Relaxed point defects in PbTi2O5 (Pmmn)

Each is one defect in a periodic cell, named by the atoms that it adds and removes. Nearby atoms may have rearranged, and its site needn't be the most stable one. Unless it was free, the lattice is the bulk crystal's, which may come from another functional.

Pb in place of one O atom (O59Pb13Ti24, charge -2), loosely relaxed in r2SCAN:
96
Lattice="0 0 10.1426 11.2311 0 0 0 11.5858 0" pbc="T T T"
O 4.763 7.117 0.275
O 8.308 7.105 0.285
O 4.756 10.268 0.283
O 8.317 10.278 0.298
Pb 0.915 2.891 0.585
Pb 4.727 2.886 0.658
Pb 8.353 2.892 0.656
Ti 0.921 6.323 1.342
Ti 0.921 11.032 1.377
Ti 4.646 6.887 1.977
Ti 8.428 6.883 1.986
Ti 4.646 10.491 1.986
Ti 8.427 10.491 2
O 2.759 6.392 2.174
O 10.311 6.39 2.186
O 2.763 10.976 2.204
O 10.309 10.99 2.205
O 2.951 2.894 2.34
O 0.919 1.161 2.432
O 10.121 2.895 2.355
O 0.92 4.627 2.425
O 6.531 2.894 2.509
Pb 0.888 8.693 2.468
O 4.714 0.865 2.566
O 8.355 0.862 2.592
O 4.716 4.93 2.563
O 8.356 4.926 2.58
O 6.532 6.688 2.632
O 4.503 8.686 2.639
O 6.533 10.689 2.639
O 8.527 8.685 2.655
Ti 2.818 1.15 3.048
Ti 2.822 4.64 3.036
Ti 10.255 1.153 3.061
Ti 10.256 4.643 3.05
Ti 6.532 1.079 3.183
Ti 6.536 4.712 3.177
Pb 6.581 8.685 4.391
O 2.755 1.319 4.772
O 10.327 1.306 4.788
O 2.76 4.487 4.762
O 10.323 4.502 4.778
Pb 2.734 8.678 4.822
O 6.526 1.34 4.892
O 6.527 4.454 4.886
Pb 10.432 8.67 4.908
O 4.734 7.041 5.395
O 8.295 7.04 5.365
O 4.718 10.332 5.383
O 8.312 10.329 5.353
Pb 0.931 2.906 5.687
Pb 4.664 2.904 5.704
Pb 8.411 2.899 5.698
O 0.967 7.163 5.689
O 0.962 10.219 5.665
Ti 4.694 6.885 7.103
Ti 8.383 6.889 7.074
Ti 4.689 10.494 7.09
Ti 8.388 10.49 7.063
Ti 0.931 6.882 7.408
Ti 0.93 10.505 7.379
O 8.397 0.889 7.541
O 2.825 2.898 7.484
O 6.544 2.896 7.463
O 10.249 2.9 7.462
O 8.394 4.905 7.548
O 0.925 0.932 7.648
O 4.677 0.892 7.569
O 4.681 4.899 7.571
O 0.926 4.867 7.661
O 2.852 6.609 7.744
O 6.539 6.634 7.71
O 10.233 6.607 7.685
O 4.665 8.692 7.73
O 8.361 8.693 7.694
O 6.539 10.748 7.683
O 2.846 10.769 7.739
O 10.235 10.77 7.691
O 0.933 8.7 7.942
Ti 6.542 1.111 8.141
Ti 2.817 1.119 8.183
Ti 10.256 1.118 8.158
Ti 2.818 4.673 8.188
Ti 6.54 4.68 8.151
Ti 10.252 4.677 8.162
Pb 6.577 8.691 9.521
Pb 2.824 8.701 9.689
Pb 10.35 8.71 9.741
O 6.55 1.328 9.847
O 0.911 6.741 9.77
O 0.906 10.645 9.801
O 2.836 1.363 9.891
O 10.216 1.369 9.864
O 2.842 4.423 9.895
O 10.212 4.425 9.868
O 6.546 4.455 9.854

Pb in place of one O atom (O59Pb13Ti24, charge +3, atomic moments summing to 0.6 μB), loosely relaxed in r2SCAN:
96
Lattice="0 0 10.1426 11.2311 0 0 0 11.5858 0" pbc="T T T"
Pb 0.935 6.12 0.101
O 4.593 10.165 0.097
O 8.497 10.162 0.096
O 0.938 10.197 0.176
O 4.574 7.089 0.473
O 8.524 7.091 0.474
Pb 0.937 2.743 0.642
Pb 4.714 3.115 0.619
Pb 8.392 3.116 0.617
Ti 4.677 10.52 1.799
Ti 8.424 10.52 1.798
Ti 0.937 10.465 1.878
Ti 4.655 6.939 2.186
Ti 8.447 6.94 2.187
O 0.934 0.885 2.338
O 4.662 0.895 2.277
O 8.442 0.893 2.274
O 6.555 3.009 2.283
O 6.55 10.769 2.28
O 2.796 2.972 2.437
O 10.306 2.971 2.441
O 2.81 10.742 2.464
O 10.294 10.739 2.46
O 4.691 4.961 2.606
O 8.413 4.964 2.606
O 0.941 8.699 2.594
O 6.55 6.718 2.703
O 4.652 8.819 2.669
O 8.447 8.82 2.671
Ti 6.552 1.142 2.796
O 2.814 6.629 2.849
O 10.291 6.633 2.848
Ti 2.823 1.12 2.934
Ti 10.278 1.118 2.934
Ti 6.552 4.729 3.184
O 0.936 4.936 3.154
Ti 0.937 6.916 3.161
Ti 2.876 4.645 3.33
Ti 10.226 4.647 3.331
Pb 6.552 8.855 4.422
O 6.554 1.243 4.503
Pb 2.98 9.148 4.5
Pb 10.126 9.15 4.497
O 2.841 1.21 4.648
O 10.254 1.206 4.649
O 6.552 4.328 4.859
O 3.013 4.32 5.019
O 10.084 4.324 5.019
O 0.943 7.182 5.003
O 4.764 7.264 5.215
O 8.342 7.267 5.214
O 0.942 10.443 5.419
Pb 0.935 2.593 5.637
O 4.74 10.37 5.55
O 8.364 10.366 5.55
Pb 4.743 2.626 5.676
Pb 8.36 2.626 5.674
Ti 0.936 6.877 6.804
Ti 4.688 6.866 6.889
Ti 8.413 6.866 6.888
Ti 0.937 10.463 7.134
O 0.934 4.884 7.159
O 2.789 6.582 7.279
O 10.313 6.585 7.278
Ti 4.716 10.453 7.274
Ti 8.386 10.452 7.274
O 2.807 2.762 7.438
O 10.292 2.763 7.44
O 4.692 4.897 7.419
O 8.409 4.9 7.418
O 6.554 2.787 7.54
O 6.55 6.634 7.538
O 0.937 8.592 7.531
O 0.935 0.814 7.656
O 4.689 0.797 7.785
O 8.415 0.794 7.784
Ti 2.794 4.622 7.767
Ti 10.306 4.624 7.767
O 4.635 8.582 7.773
O 8.462 8.581 7.775
O 2.803 10.658 7.789
O 10.301 10.656 7.787
O 6.551 10.664 7.879
Ti 6.551 4.655 8.014
Ti 2.804 1.048 8.274
Ti 10.298 1.048 8.273
Ti 6.553 1.08 8.363
O 2.556 4.667 9.518
O 10.543 4.67 9.517
Pb 6.551 8.362 9.528
Pb 2.907 8.718 9.464
Pb 10.193 8.72 9.463
O 6.551 4.539 9.735
O 2.753 1.361 9.971
O 10.351 1.36 9.97
O 6.56 1.458 10.055

Pb in place of one O atom (O59Pb13Ti24, charge -1, atomic moments summing to 0.6 μB), loosely relaxed in r2SCAN:
96
Lattice="0 0 10.1426 11.2311 0 0 0 11.5858 0" pbc="T T T"
O 4.755 7.13 0.264
O 8.315 7.123 0.269
O 4.748 10.257 0.276
O 8.323 10.261 0.28
Pb 0.913 2.888 0.582
Pb 4.729 2.888 0.649
Pb 8.347 2.894 0.643
Ti 0.921 6.287 1.321
Ti 0.92 11.076 1.347
Ti 4.64 6.895 1.966
Ti 8.434 6.892 1.971
Ti 4.639 10.481 1.98
Ti 8.433 10.482 1.984
O 2.733 6.427 2.16
O 10.332 6.418 2.156
O 2.733 10.94 2.188
O 10.334 10.956 2.173
O 0.919 1.165 2.437
O 2.959 2.892 2.362
O 10.109 2.892 2.372
O 0.918 4.621 2.424
O 6.532 2.893 2.504
Pb 0.869 8.676 2.486
O 4.703 0.839 2.567
O 8.366 0.839 2.582
O 8.366 4.949 2.57
O 4.703 4.952 2.562
O 6.533 6.7 2.613
O 4.49 8.684 2.64
O 8.544 8.685 2.647
O 6.534 10.675 2.62
Ti 2.819 1.143 3.047
Ti 2.82 4.645 3.033
Ti 10.252 4.648 3.042
Ti 10.25 1.144 3.054
Ti 6.534 1.072 3.169
Ti 6.535 4.718 3.162
Pb 6.595 8.681 4.386
O 2.756 1.32 4.763
O 10.319 1.309 4.773
O 2.756 4.482 4.751
O 10.32 4.497 4.761
Pb 2.78 8.682 4.844
O 6.529 1.329 4.874
O 6.529 4.468 4.867
Pb 10.441 8.674 4.961
O 4.695 7.077 5.414
O 8.323 7.071 5.379
O 4.692 10.301 5.4
O 8.334 10.299 5.367
Pb 0.933 2.905 5.703
Pb 4.667 2.904 5.715
Pb 8.412 2.902 5.705
O 0.985 7.168 5.697
O 0.979 10.213 5.674
Ti 4.688 6.881 7.121
Ti 8.386 6.883 7.087
Ti 4.687 10.501 7.107
Ti 8.388 10.497 7.074
Ti 0.936 6.874 7.415
Ti 0.935 10.51 7.388
O 8.397 0.887 7.543
O 2.828 2.899 7.499
O 6.544 2.898 7.468
O 10.245 2.9 7.477
O 4.679 0.891 7.57
O 4.679 4.902 7.576
O 8.396 4.909 7.556
O 0.926 0.931 7.651
O 0.928 4.865 7.659
O 6.539 6.649 7.707
O 10.235 6.615 7.7
O 8.416 8.693 7.731
O 6.54 10.734 7.688
O 10.235 10.764 7.7
O 2.854 6.616 7.77
O 4.628 8.694 7.76
O 2.85 10.764 7.758
O 0.92 8.699 7.954
Ti 6.543 1.113 8.145
Ti 2.816 1.121 8.198
Ti 10.257 1.118 8.17
Ti 2.815 4.673 8.207
Ti 6.541 4.682 8.154
Ti 10.259 4.678 8.178
Pb 6.565 8.693 9.523
Pb 2.858 8.701 9.617
Pb 10.278 8.708 9.621
O 0.906 6.744 9.766
O 0.904 10.646 9.788
O 6.548 1.329 9.851
O 2.837 1.357 9.91
O 10.216 1.361 9.88
O 2.831 4.432 9.919
O 10.226 4.436 9.889
O 6.543 4.458 9.859

Pb in place of one Ti atom (O60Pb13Ti23, charge -2), loosely relaxed in r2SCAN:
96
Lattice="0 0 10.1426 11.2311 0 0 0 11.5858 0" pbc="T T T"
O 4.512 7.151 0.277
O 8.587 7.154 0.276
O 0.945 10.153 0.426
O 4.771 10.289 0.371
O 8.335 10.287 0.37
Pb 0.936 2.779 0.735
Pb 4.668 2.839 0.68
Pb 8.437 2.841 0.679
Pb 0.937 6.734 1.398
Ti 4.673 6.839 1.967
Ti 8.427 6.84 1.966
Ti 0.939 10.432 2.148
Ti 4.688 10.436 2.084
Ti 8.418 10.435 2.083
O 2.886 2.805 2.437
O 6.552 2.8 2.373
O 10.213 2.805 2.44
O 4.698 4.815 2.391
O 8.404 4.818 2.389
O 6.55 6.575 2.496
O 4.693 0.817 2.585
O 8.409 0.815 2.583
O 0.935 0.857 2.616
O 2.828 10.716 2.63
O 10.279 10.715 2.627
O 0.934 4.629 2.678
O 4.717 8.624 2.665
O 8.387 8.624 2.666
O 6.552 10.681 2.694
O 2.937 6.551 2.758
O 10.164 6.554 2.756
O 0.939 8.699 2.795
Ti 6.551 4.625 2.991
Ti 2.822 4.64 3.131
Ti 10.279 4.64 3.131
Ti 6.552 1.05 3.16
Ti 2.821 1.06 3.184
Ti 10.28 1.059 3.184
Pb 6.554 8.64 4.447
Pb 2.705 8.436 4.459
Pb 10.405 8.435 4.456
O 6.554 4.426 4.704
O 2.898 4.435 4.839
O 10.2 4.439 4.839
O 2.829 1.357 4.887
O 6.555 1.365 4.854
O 10.267 1.353 4.887
O 0.943 10.352 5.081
O 4.796 10.311 5.282
O 8.311 10.306 5.284
O 4.782 7.032 5.411
O 8.323 7.036 5.413
O 0.942 7.183 5.523
Pb 0.934 3.003 5.722
Pb 4.709 2.956 5.747
Pb 8.395 2.956 5.745
Ti 0.938 10.64 6.78
Ti 4.702 10.54 6.97
Ti 8.404 10.54 6.971
Ti 4.72 6.909 7.116
Ti 8.387 6.91 7.118
Ti 0.939 6.966 7.325
O 0.935 0.978 7.444
O 2.815 10.835 7.447
O 10.293 10.833 7.448
O 4.699 0.921 7.542
O 8.405 0.918 7.542
O 2.821 2.976 7.497
O 10.279 2.976 7.5
O 0.939 8.958 7.511
O 6.554 2.948 7.558
O 0.936 4.952 7.604
O 2.872 6.661 7.604
O 10.236 6.665 7.606
O 4.701 4.944 7.681
O 8.406 4.947 7.681
O 4.713 8.758 7.67
O 8.394 8.758 7.676
O 6.552 10.768 7.662
O 6.553 6.674 7.797
Ti 2.807 1.155 8.068
Ti 10.295 1.154 8.068
Ti 6.552 1.128 8.165
Ti 2.801 4.746 8.219
Ti 10.303 4.747 8.219
Ti 6.553 4.716 8.281
O 0.941 7.278 9.28
Pb 2.76 8.884 9.366
Pb 10.353 8.884 9.364
Pb 6.555 8.799 9.533
O 2.756 1.282 9.781
O 10.348 1.279 9.781
O 6.557 1.311 9.872
O 2.727 4.491 9.928
O 10.379 4.495 9.929
O 6.558 4.452 9.987

Pb in place of one Ti atom (O60Pb13Ti23, charge -1, atomic moments summing to 0.9 μB), loosely relaxed in r2SCAN:
96
Lattice="0 0 10.1426 11.2311 0 0 0 11.5858 0" pbc="T T T"
O 4.57 7.18 0.233
O 8.527 7.183 0.232
O 0.944 10.267 0.416
O 4.762 10.305 0.41
O 8.344 10.301 0.41
Pb 0.935 2.746 0.702
Pb 4.68 2.784 0.659
Pb 8.425 2.783 0.657
Pb 0.936 6.743 1.452
Ti 4.682 6.836 1.921
Ti 8.419 6.837 1.919
Ti 0.938 10.438 2.138
Ti 4.691 10.431 2.125
Ti 8.414 10.429 2.124
O 2.869 2.775 2.425
O 6.553 2.782 2.384
O 10.229 2.775 2.428
O 4.696 4.82 2.371
O 8.405 4.822 2.369
O 0.934 4.661 2.537
O 6.551 6.57 2.468
O 0.934 0.831 2.648
O 4.692 0.803 2.625
O 8.41 0.8 2.622
O 2.904 6.546 2.643
O 10.198 6.548 2.641
O 4.701 8.598 2.674
O 8.403 8.597 2.676
O 0.942 8.653 2.718
O 2.823 10.69 2.674
O 6.552 10.665 2.734
O 10.284 10.687 2.672
Ti 6.551 4.617 2.97
Ti 2.832 4.606 3.055
Ti 10.267 4.607 3.055
Ti 2.817 1.043 3.212
Ti 6.552 1.043 3.198
Ti 10.283 1.042 3.211
Pb 10.362 8.449 4.42
Pb 2.75 8.45 4.423
Pb 6.553 8.582 4.455
O 6.554 4.452 4.684
O 2.87 4.441 4.764
O 10.225 4.446 4.764
O 2.818 1.365 4.91
O 6.556 1.378 4.889
O 10.277 1.361 4.909
O 0.944 10.27 5.131
O 4.746 10.249 5.247
O 8.364 10.244 5.247
O 4.722 7.046 5.452
O 0.943 7.113 5.547
O 8.384 7.051 5.454
Pb 0.934 3.017 5.724
Pb 4.7 3.002 5.74
Pb 8.403 3.002 5.737
Ti 0.939 10.604 6.82
Ti 4.694 10.542 6.934
Ti 8.413 10.541 6.934
Ti 4.697 6.928 7.162
Ti 8.41 6.93 7.164
Ti 0.939 6.985 7.291
O 0.935 0.96 7.426
O 4.692 0.927 7.482
O 8.413 0.924 7.481
O 2.808 2.998 7.502
O 6.555 2.978 7.529
O 10.292 2.998 7.505
O 2.812 10.819 7.454
O 10.296 10.816 7.454
O 0.94 8.904 7.595
O 6.553 10.781 7.578
O 0.937 4.988 7.678
O 4.69 4.969 7.708
O 8.417 4.972 7.708
O 2.846 6.694 7.698
O 10.263 6.698 7.699
O 4.702 8.785 7.691
O 8.404 8.786 7.696
O 6.553 6.695 7.792
Ti 2.81 1.16 8.039
Ti 10.293 1.159 8.038
Ti 6.553 1.14 8.091
Ti 6.554 4.734 8.289
Ti 2.799 4.755 8.263
Ti 10.306 4.755 8.263
Pb 2.805 8.945 9.42
Pb 10.307 8.946 9.42
O 0.943 7.343 9.532
Pb 6.554 8.828 9.524
O 2.789 1.275 9.751
O 6.557 1.301 9.802
O 10.31 1.271 9.75
O 6.558 4.431 9.988
O 2.736 4.473 9.969
O 10.37 4.477 9.97
